Relaxed structures: amorphous Ge19Te44S37

A learned potential made each cell by melting and quenching, and DFT then relaxed it at 0 K.

A cell of the glass, with its volume free (19 Ge, 37 S and 44 Te atoms), relaxed in r2SCAN+rVV10:
100
Lattice="14.712 0 0 0 14.712 0 0 0 14.712" pbc="T T T"
S 8.326 7.929 0.351
Te 2.68 1.446 0.523
Ge 6.333 1.908 0.462
Te 14.066 1.609 0.604
S 7.401 0.02 0.814
Ge 12.614 8.809 0.834
Te 2.587 8.596 0.94
Te 3.353 11.187 1.374
Te 12.705 13.578 1.495
S 5.963 6.417 1.595
Ge 7.09 4.484 1.671
Te 10.623 0.5 1.847
Te 6.013 10.9 1.95
S 13.865 10.245 2.013
Te 12.087 2.832 2.116
S 11.43 7.5 2.229
Ge 9.459 8.557 2.207
Te 9.546 11.164 2.305
S 5.794 2.823 2.439
S 9.046 4.79 2.713
Ge 0.765 8.82 2.773
S 3.065 5.051 2.901
S 14.474 6.852 3.115
Ge 4.863 6.208 3.522
Te 1.619 13.718 3.607
S 8.2 8.143 4.016
Ge 1.305 5.616 4.135
S 0.085 3.775 4.188
S 4.611 8.318 4.198
Ge 8.21 5.944 4.432
S 1.326 9.804 4.705
Te 8.4 1.67 4.854
Te 12.603 12.062 4.892
S 6.183 5.096 4.954
Te 9.819 11.447 5.023
Te 3.832 12.675 5.179
Te 14.656 0.171 5.401
S 3.411 2.373 5.52
Ge 2.833 8.372 5.544
Ge 1.16 2.432 5.628
Te 6.652 11.125 5.578
Te 10.692 0.418 5.8
S 9.576 5.5 6.124
S 1.948 6.393 6.118
Te 6.611 1.327 6.856
Te 12.034 2.577 6.879
Ge 6.083 9.507 7.482
Ge 3.216 3.125 7.618
S 6.881 7.391 7.569
S 1.014 3.35 7.677
Ge 9.083 7.075 7.652
Te 12.251 12.471 7.656
Te 2.736 13.269 7.657
S 10.492 8.821 7.751
Te 3.538 9.195 7.882
Te 8.026 12.67 7.988
Te 13.915 10.312 8.14
S 4.318 4.985 8.176
S 13.155 6.248 8.255
Te 7.81 2.912 8.801
S 4.126 1.797 9.196
Ge 11.553 7.483 9.236
Ge 5.445 3.612 9.535
Te 11.454 2.322 9.613
S 9.805 6.081 9.551
Te 0.34 6.699 9.663
Te 6.685 10.947 9.704
Te 1.145 11.394 9.692
Te 0.079 14.604 9.78
Te 9.104 14.141 10.148
Te 4.37 12.746 10.318
Te 13.927 2.459 10.649
S 3.408 7.063 11.033
S 12.315 8.664 10.995
Te 11.034 12.29 10.974
S 5.72 4.327 11.621
S 14.24 5.586 11.629
Te 7.231 7.242 11.572
Te 2.117 14.661 11.582
S 2.185 3.493 11.744
S 8.868 9.018 11.692
Ge 3.654 5.146 12.087
Te 14.44 11.135 12.339
Ge 12.802 7.058 12.504
Te 4.868 8.536 12.533
Te 12.358 14.042 12.711
Te 10.496 1.264 13.064
Te 7.911 14.425 13.057
S 10.856 6.24 13.23
Te 5.321 12.88 13.167
Ge 9.91 8.259 13.52
Te 1.132 13.068 13.696
S 4.639 1.552 13.751
Ge 1.912 3.625 13.995
Te 6.785 10.647 13.951
S 11.262 9.951 14.165
S 3.379 5.3 14.296
S 14.034 7.687 14.251
S 7.642 3.605 14.418
S 14.551 4.027 14.622

A cell of the glass, with its volume free (19 Ge, 37 S and 44 Te atoms), relaxed in r2SCAN+rVV10:
100
Lattice="14.7314 0 0 0 14.7314 0 0 0 14.7314" pbc="T T T"
S 6.817 11.523 0.262
Te 10.234 4.965 0.54
Te 13.392 2.071 0.656
Te 2.873 13.963 0.688
Te 2.282 4.582 0.757
S 10.572 13.819 0.888
Te 4.229 6.455 1.102
S 9.49 9.897 1.396
Te 13.09 10.944 1.49
Te 5.6 0.388 1.622
Te 6.29 4.602 1.573
Te 11.1 2.862 2.086
Ge 7.444 10.443 2.132
Te 8.161 1.719 2.226
Te 0.177 5.266 2.398
S 6.022 8.792 2.638
Te 9.774 6.679 2.705
Te 1.934 9.209 2.653
Te 4.346 2.321 3.105
Te 2.047 0.816 3.646
Te 0.156 11.209 3.559
Te 12.589 14.395 3.765
S 7.407 11.456 4.111
Te 13.128 8.295 4.359
Te 3.073 13.089 4.563
Te 8.951 5.009 4.665
Te 1.782 5.061 4.689
S 6.511 5.122 4.684
Te 12.44 5.598 4.74
Ge 6.102 9.683 4.697
Te 8.743 1.272 4.946
Te 10.199 13.688 4.888
Te 2.865 8.223 5.013
Te 13.482 1.915 5.255
S 11.389 9.308 5.671
S 4.228 10.272 5.7
Te 5.398 13.931 5.689
S 7.343 8.462 6.091
Ge 6.422 6.455 6.484
Te 14.425 4.985 6.575
S 4.798 2.645 6.86
S 4.378 6.267 7.389
Te 8.655 12.076 7.566
Te 12.549 0.989 7.665
Ge 12.242 8.937 7.725
S 14.477 9.056 7.688
Ge 4.539 0.564 7.764
S 8.01 5.724 7.841
S 14.686 12.696 7.811
S 2.3 0.475 7.881
Te 10.9 3.084 8.378
Ge 4.303 4.209 8.371
S 11.573 6.917 8.457
Te 6.239 11.114 8.628
S 2.114 4.236 8.896
Ge 14.061 10.861 8.942
S 11.838 10.724 9.021
Te 8.234 1.404 9.092
Ge 1.562 13.509 9.12
Te 9.628 13.777 9.452
S 9.095 8.993 9.709
S 3.119 11.993 9.656
Ge 7.08 5.816 9.877
Te 5.888 14.705 9.89
S 2.522 8.521 9.983
S 5.756 4.017 10.076
Te 13.031 2.996 10.37
Ge 10.457 7.362 10.367
S 5.84 7.558 10.5
S 14.573 6.373 10.58
S 0.597 14.495 10.876
Ge 2.101 10.459 11.011
S 6.551 11.05 11.005
Ge 2.226 3.825 11.125
Te 9.246 5.174 11.136
S 14.625 10.84 11.072
S 3.694 2.127 11.181
Ge 7.406 8.993 11.155
Ge 1.645 7.208 11.593
Ge 2.408 0.485 11.973
S 3.193 5.619 12.027
S 11.715 8.046 12.058
S 0.415 3.239 12.245
S 12.028 4.331 12.169
Ge 13.138 6.307 12.301
S 11.31 0.071 12.478
S 9.915 11.492 12.755
Te 3.92 13.353 12.882
S 2.852 10.246 13.054
Te 7.332 14.533 13.195
Te 8.368 2.402 13.271
S 7.974 8.447 13.26
Ge 9.74 13.609 13.542
Te 6.025 3.736 13.675
Te 1.041 8.507 13.766
Te 1.447 1.443 14.137
Ge 8.588 10.399 14.133
Te 14.063 12.512 14.228
S 13.978 6.57 14.288
Ge 12.39 14.533 14.487

A cell of the glass, with its volume free (19 Ge, 37 S and 44 Te atoms), relaxed in r2SCAN+rVV10:
100
Lattice="14.792 0 0 0 14.792 0 0 0 14.792" pbc="T T T"
Te 1.799 3.894 0.008
Te 13.856 9.496 0.053
Te 0.6 6.487 0.351
S 6.525 4.195 0.662
Te 5.556 9.467 0.834
Ge 8.153 2.732 1.124
S 8.519 7.406 1.142
Te 9.416 11.406 1.148
Te 14.585 11.887 1.322
Te 11.429 0.967 1.784
Ge 7.707 5.524 2.028
S 7.623 0.908 2.327
Te 13.04 6.109 2.285
S 10.918 9.871 2.334
S 9.386 4.096 2.43
Te 2.339 7.348 2.387
Te 3.461 12.98 2.461
S 0.507 0.539 2.776
Ge 9.474 8.308 2.987
Te 5.518 11.302 3.028
S 4.683 2.518 3.197
Te 1.545 11.092 3.273
S 6.161 6.171 3.523
Ge 13.205 0.452 3.569
S 1.607 3.905 3.809
Ge 6.549 1.732 4.105
S 7.893 9.207 4.324
S 12.965 13.131 4.303
Ge 0.757 1.953 4.5
Te 0.618 7.06 4.521
Te 13.902 9.39 4.581
S 9.485 14.217 4.583
Te 10.567 6.687 4.694
Ge 3.415 3.132 4.903
S 13.457 1.956 5.244
S 5.962 14.754 5.334
S 7.693 3.181 5.38
Ge 6.397 4.994 5.381
Te 3.837 9.243 5.548
Ge 11.193 13.219 5.622
S 10.885 11.045 5.909
S 2.366 1.453 5.976
Ge 8.565 7.833 5.967
Ge 7.899 14.017 6.154
S 4.383 4.542 6.306
S 7.328 11.9 6.52
Te 1.061 12.398 6.476
S 14.539 10.392 6.71
S 7.09 6.418 6.937
Te 3.684 11.495 7.024
Ge 9.22 11.082 7.37
S 11.893 14.357 7.397
Te 13.496 6.639 7.564
Te 3.075 7.416 7.708
S 10.934 3.484 7.778
S 8.878 8.972 7.898
S 8.327 0.369 8.014
S 14.54 4.481 8.016
Ge 10.169 14.149 8.783
Ge 12.858 3.359 8.949
S 13.905 1.41 9.238
S 9.827 11.996 9.327
Te 14.627 12.644 9.306
S 9.604 6.496 9.555
Te 1.998 8.987 9.585
Ge 10.098 4.327 9.684
Te 5.395 9.785 9.713
Te 14.056 8.095 9.792
S 5.887 6.061 10.034
S 8.299 3.098 10.118
Te 5.756 12.565 10.078
Te 2.502 12.739 10.188
S 10.58 0.473 10.657
S 12.03 4.235 10.848
Ge 7.817 6.757 10.919
Ge 12.825 0.515 10.998
Te 2.5 0.524 11.143
S 2.741 5.341 11.053
Te 7.518 9.272 11.581
S 13.591 13.333 11.589
Ge 4.828 5.276 11.87
Te 7.658 12.873 11.998
Ge 7.734 3.554 12.231
Te 1.197 3.714 12.165
S 5.528 3.162 12.252
Te 10.516 9.184 12.273
Te 0.378 10.212 12.529
S 8.365 5.624 12.795
Te 12.506 7.215 12.897
Te 13.104 2.101 13.04
Te 2.616 8.07 13.118
Te 10.875 11.585 13.623
Te 9.04 1.81 13.682
Te 2.533 14.712 13.818
Te 4.974 6.703 14.056
Te 3.238 10.455 14.308
Te 6.325 12.801 14.408
Te 5.101 0.48 14.559
Te 12.903 14.575 14.577
Te 11.75 5.347 14.737

A cell of the glass, with its volume free (19 Ge, 37 S and 44 Te atoms), relaxed in r2SCAN+rVV10:
100
Lattice="14.6593 0 0 0 14.6593 0 0 0 14.6593" pbc="T T T"
Ge 9.5 0.587 0.283
S 5.705 1.302 0.397
S 9.504 2.81 0.487
Te 1.324 3.91 0.459
Te 1.048 12.018 0.534
Ge 4.057 7.208 0.702
S 5.111 5.25 0.961
Te 13.286 0.714 1.073
Te 12.877 9.006 1.12
S 5.188 9.057 1.307
Te 12.54 5.051 1.559
Te 8.825 9.575 1.994
S 8.592 14.172 2.021
Te 1.535 1.463 2.062
S 2.304 7.539 2.075
Te 11.11 11.297 2.14
Ge 6.781 0.774 2.301
Te 8.968 5.99 2.257
Te 13.95 13.053 2.546
Ge 9.126 3.425 2.6
Ge 3.659 9.099 2.924
S 5.065 14.362 3.266
S 7.225 2.598 3.506
S 2.829 11.113 3.456
S 11.016 3.013 3.799
Te 13.711 6.032 3.849
Te 6.791 6.053 3.949
Te 12.115 8.265 4.19
Te 0.971 3.041 4.307
Te 3.729 3.259 4.671
S 4.435 8.586 4.983
Te 9.142 11.625 5.212
Te 11.937 11.769 5.202
S 9.902 0.265 5.403
Te 7.842 8.154 5.419
Ge 3.877 10.716 5.399
Ge 5.338 13.932 5.438
S 5.863 11.748 5.628
Ge 10.445 2.375 5.849
Te 13.974 0.353 6.146
Te 10.261 7.3 6.192
S 3.266 14.249 6.258
Te 13.664 9.515 6.611
S 6.527 0.68 6.681
S 8.813 3.601 6.783
Te 1.102 7.626 6.825
Te 4.051 4.36 7.14
Ge 8.564 14.489 7.125
Te 14.343 5.25 7.177
S 2.588 10.877 7.206
Te 12.618 2.412 7.342
S 8.749 12.293 7.493
Te 12.44 13.138 7.704
Ge 3.463 12.794 7.961
Te 4.994 7.625 8.261
Te 2.562 2.587 8.684
S 5.512 12.551 8.802
Ge 8.863 2.86 8.909
Te 14.092 11.159 8.983
S 9.267 0.67 9.07
Te 8.626 6.668 9.258
Te 7.075 8.964 9.375
Te 0.769 4.447 9.642
S 6.854 3.109 9.828
S 2.443 13.357 9.872
S 4.67 6.011 10.046
Te 0.669 8.494 10.085
Te 14.064 0.703 10.176
Te 12.943 7.001 10.239
Te 10.788 4.061 10.278
S 10.303 9.713 10.322
Ge 6.78 5.274 10.444
Ge 4.481 12.944 10.756
S 11.316 13.126 10.861
S 7.737 12.123 11.013
Ge 9.914 11.634 11.426
Te 11.795 1.772 11.53
S 5.142 0.154 11.783
Ge 11.57 8.614 11.808
S 4.428 11.035 11.896
Te 14.206 13.63 12.273
S 4.435 3.364 12.391
Te 1.932 3.046 12.535
S 7.145 5.502 12.651
Ge 6.537 11.182 12.659
Te 0.912 9.127 12.806
S 8.519 0.277 12.945
S 7.102 9.087 13.087
S 3.719 7.047 13.162
Te 13.111 10.362 13.235
S 10.279 7.552 13.317
Te 13.57 3.054 13.429
Ge 5.055 5.224 13.373
S 10.11 11.273 13.644
Ge 6.452 14.437 13.582
Te 1.887 14.219 13.807
Ge 9.095 9.321 14.101
Te 14.027 6.604 14.437
S 11.443 14.347 14.437
S 6.382 12.414 14.513

A cell of the glass, with its volume free (19 Ge, 37 S and 44 Te atoms), relaxed in r2SCAN+rVV10:
100
Lattice="14.7046 0 0 0 14.7046 0 0 0 14.7046" pbc="T T T"
Te 6.582 7.641 0.259
Te 6.238 1.408 0.526
Ge 13.686 9.16 0.53
Te 0.557 3.101 0.776
S 11.515 9.665 0.807
Te 8.63 12.094 1.054
Te 10.323 6.08 1.183
Ge 1.567 13.866 1.178
S 14.408 7.179 1.268
Te 2.773 1.441 1.408
Ge 2.135 10.43 1.575
Te 10.006 14.403 1.771
S 14.643 10.676 1.852
Te 3.98 4.822 2.019
S 5.767 10.4 2.138
Te 6.508 3.699 2.165
S 3.003 12.408 2.173
Te 11.61 2.803 2.547
Te 14.003 13.782 2.49
Te 7.946 7.077 2.743
S 2.717 8.671 2.805
Ge 7.348 11.591 3.228
Te 11.892 6.569 3.471
Te 13.95 1.643 3.616
Ge 4.567 9.475 3.747
Te 9.471 2.086 4.103
Te 0.488 4.988 4.327
Te 11.334 12.664 4.397
S 6.696 13.398 4.373
Te 12.069 10.049 4.655
Te 5.713 2.072 4.817
Te 2.993 3.829 4.921
S 5.475 7.879 5.003
S 8.145 10.445 4.997
Te 9.845 6.831 5.198
S 3.949 10.838 5.418
Te 0.651 12.902 5.638
Te 14.497 10.255 5.995
Te 1.932 1.518 6.105
Ge 7.843 12.407 6.062
Te 9.29 4.11 6.216
Te 6.481 4.451 6.212
S 2.24 7.696 6.439
Ge 4.134 8.898 6.51
Te 10.071 13.66 6.622
Ge 14.284 5.003 6.773
S 12.767 3.497 6.957
Te 4.476 0.923 7.099
S 13.48 7.104 7.199
Te 13.362 0.419 7.526
S 7.405 6.878 7.46
Te 7.814 1.137 7.764
Te 2.167 12.516 7.897
S 6.654 12.058 7.951
S 1.238 4.644 8.253
Ge 2.293 6.602 8.378
S 4.777 9.29 8.582
Te 12.712 12.799 8.782
S 4.288 5.719 8.901
Ge 5.856 7.356 8.871
Ge 7.324 13.79 9.197
S 10.109 6.516 9.307
S 10.974 3.151 9.417
Ge 13.906 7.421 9.354
S 9.301 9.952 9.381
Te 7.206 3.259 9.717
S 12.701 9.254 9.815
S 1.314 7.922 9.922
Te 13.794 1.961 10.132
Te 0.382 12.406 10.069
Ge 10.666 8.438 10.273
S 9.214 13.47 10.348
Ge 11.396 5.116 10.442
S 13.494 5.73 10.749
S 5.701 14.294 10.653
Te 1.464 0.788 10.946
S 6.616 7.584 10.969
Ge 9.053 11.397 11.075
S 3.537 11.492 11.27
Ge 10.343 2.492 11.472
S 8.148 1.984 11.555
Te 3.127 2.974 11.647
Te 6.004 5.342 11.672
Ge 5.494 12.459 11.88
S 7.063 10.859 11.98
Te 12.173 0.747 12.092
S 10.286 8.063 12.445
S 10.767 4.46 12.501
S 10.79 11.65 12.486
S 13.758 9.445 13.015
Te 1.592 4.596 13.262
Ge 11.54 9.697 13.281
Ge 2.99 11.914 13.407
S 1.149 13.102 13.782
Te 7.649 5.313 13.873
S 4.893 12.959 13.98
S 2.773 9.857 14.224
Te 3.833 6.326 14.4
Te 8.884 1.361 14.538
Te 13.12 5.582 14.643

A cell of the glass, with its volume free (19 Ge, 37 S and 44 Te atoms), relaxed in r2SCAN+rVV10:
100
Lattice="14.7155 0 0 0 14.7155 0 0 0 14.7155" pbc="T T T"
Te 11.067 10.2 0.195
Te 1.225 7.083 0.336
S 14.13 5.412 0.359
S 7.627 8.898 0.489
Te 13.68 10.787 0.539
S 1.697 12.915 0.529
Te 9.728 12.744 0.621
Ge 3.461 11.528 0.744
Ge 2.248 0.35 0.825
Te 7.644 3.227 0.864
Te 8.642 6.671 0.917
S 5.36 12.684 0.928
Te 12.037 14.214 1.035
Ge 0.33 3.61 1.308
Te 10.194 3.807 1.53
Te 7.999 0.523 1.567
S 2.512 3.993 1.696
S 2.71 10.011 2.248
S 2.427 0.513 3.044
S 13.966 3.047 3.191
S 5.29 6.411 3.16
Te 12.661 8.299 3.154
Ge 2.92 2.652 3.436
S 12.056 5.862 3.402
Te 14.017 11.2 3.433
S 9.27 0.918 3.584
S 5.146 2.694 3.594
S 1.239 6.269 3.622
Te 12.63 13.666 3.614
S 6.038 9.968 3.779
Ge 3.857 10.36 4.109
S 6.367 13.712 4.154
Te 9.765 11.012 4.284
S 7.941 4.404 4.497
Ge 5.725 4.648 4.494
Ge 0.293 4.46 4.604
Ge 5.471 8.007 4.709
Te 0.252 8.16 4.687
S 3.256 12.351 4.822
Ge 8.133 14.589 5.193
S 1.976 3.184 5.388
Ge 11.797 5.333 5.547
S 3.483 8.665 5.53
Ge 5.129 13.006 5.89
S 13.348 11.092 6.039
S 10.677 3.474 6.171
Te 11.389 9.767 6.169
S 6.967 7.724 6.331
Te 9.643 12.873 6.342
S 4.651 4.848 6.423
Ge 8.95 4.9 6.423
S 13.856 5.067 6.438
S 10.246 6.76 6.35
Te 0.777 13.947 6.699
S 7.813 1.363 6.853
S 4.415 0.109 6.963
Te 13.387 1.041 7.153
Te 6.209 11.169 7.345
Ge 6.052 6.118 7.6
Ge 6.284 0.361 8.169
S 7.793 4.897 8.337
Te 13.142 8.357 8.813
Te 1.584 3.721 9.012
S 4.486 6.683 9.085
Te 1.976 13.627 9.108
Te 11.482 13.41 9.216
Te 11.847 6.022 9.319
Te 6.83 12.881 9.444
Te 13.955 2.261 9.5
S 5.538 1.889 9.588
S 7.432 8.761 9.593
Te 10.109 11.195 10.147
Ge 5.442 8.287 10.331
S 3.961 9.995 10.293
Te 0.23 11.779 10.257
Te 9.493 2.124 10.36
Te 1.035 6.456 10.906
Te 12.292 9.733 11.055
Ge 7.034 2.115 11.245
Te 2.508 2.522 11.372
Te 13.396 5.214 11.541
Te 9.072 7.827 11.535
Te 11.836 14.586 11.662
Te 6.531 4.547 11.971
Te 10.189 4.251 12.136
Ge 4.593 10.96 12.199
S 3.824 13.057 12.171
S 5.38 7.622 12.489
S 6.818 10.996 12.484
Te 14.136 13.08 12.507
Te 3.812 4.478 12.658
Te 0.446 8.427 12.813
Te 7.402 14.694 12.804
Ge 7.207 8.838 13.036
Ge 5.094 13.972 13.783
Te 10.739 6.936 13.854
S 3.612 9.945 13.924
Te 11.49 2.696 14.055
S 4.02 1.123 14.387
Te 0.134 1.503 14.519
